Relaxed surfaces of SbSeSc4I4 (P2/m)

Miller indices refer to the conventional cell with roughly a = 7.0 Å, b = 4.0 Å, c = 10.6 Å, beta = 90.2°. A slab's termination, or an adsorbate's site, needn't be the most stable one. Unless it was free, the lattice is the bulk crystal's, which may come from another functional.

A (001) slab (4 I, 1 Sb, 4 Sc and 1 Se atoms), relaxed in r2SCAN:
10
Lattice="4.0704 0 0 0 7.0512 0 0 0 21.7311" pbc="T T F"
I 0 2.366 7.45
I 2.035 5.852 7.561
Sc 2.035 1.274 9.337
Sc 0 4.604 9.412
Sb 0 0 10.866
Se 2.035 3.526 10.866
Sc 0 2.447 12.32
Sc 2.035 5.777 12.394
I 2.035 1.199 14.17
I 0 4.685 14.281
